Relaxed structures from a DFT study of the gas-phase oxidative addition Ir(hfac)(CO) + H2 → IrH2(hfac)(CO); hfac: hexafluoroacetylacetonate

They can include metastable forms and fragments. Learned potentials proposed many of the starting structures.

A free molecule (6 C, 6 F, 1 H, 1 Ir and 3 O atoms, singlet), relaxed in ωB97X-D3(BJ):
17
pbc="F F F"
Ir -0.413 -0.094 2.372
C 0.637 0.243 3.848
O 1.284 0.45 4.771
O -1.677 -0.495 0.846
C -1.345 -0.415 -0.37
C -0.096 -0.049 -0.882
H 0.039 -0.026 -1.961
C 0.992 0.293 -0.076
O 1.077 0.339 1.192
C 2.328 0.691 -0.734
F 2.653 1.945 -0.393
F 2.268 0.627 -2.072
F 3.307 -0.126 -0.323
C -2.493 -0.765 -1.338
F -2.106 -0.72 -2.621
F -3.504 0.101 -1.177
F -2.95 -1.999 -1.084

A free molecule (6 C, 6 F, 3 H, 1 Ir and 3 O atoms, singlet), relaxed in ωB97X-D3(BJ):
19
pbc="F F F"
Ir -2.032 0.745 -0.115
C -3.642 0.186 -0.802
O -4.652 -0.144 -1.222
H -2.834 1.475 0.99
H -2.496 2.197 -0.39
O -0.936 -0.952 -0.728
C 0.295 -1.167 -0.535
C 1.224 -0.355 0.117
H 2.255 -0.69 0.197
C 0.867 0.881 0.671
O -0.262 1.437 0.679
C 1.95 1.73 1.376
F 3.145 1.121 1.387
F 1.592 1.967 2.645
F 2.088 2.906 0.748
C 0.761 -2.521 -1.118
F 0.515 -2.56 -2.435
F 2.073 -2.734 -0.933
F 0.09 -3.523 -0.532
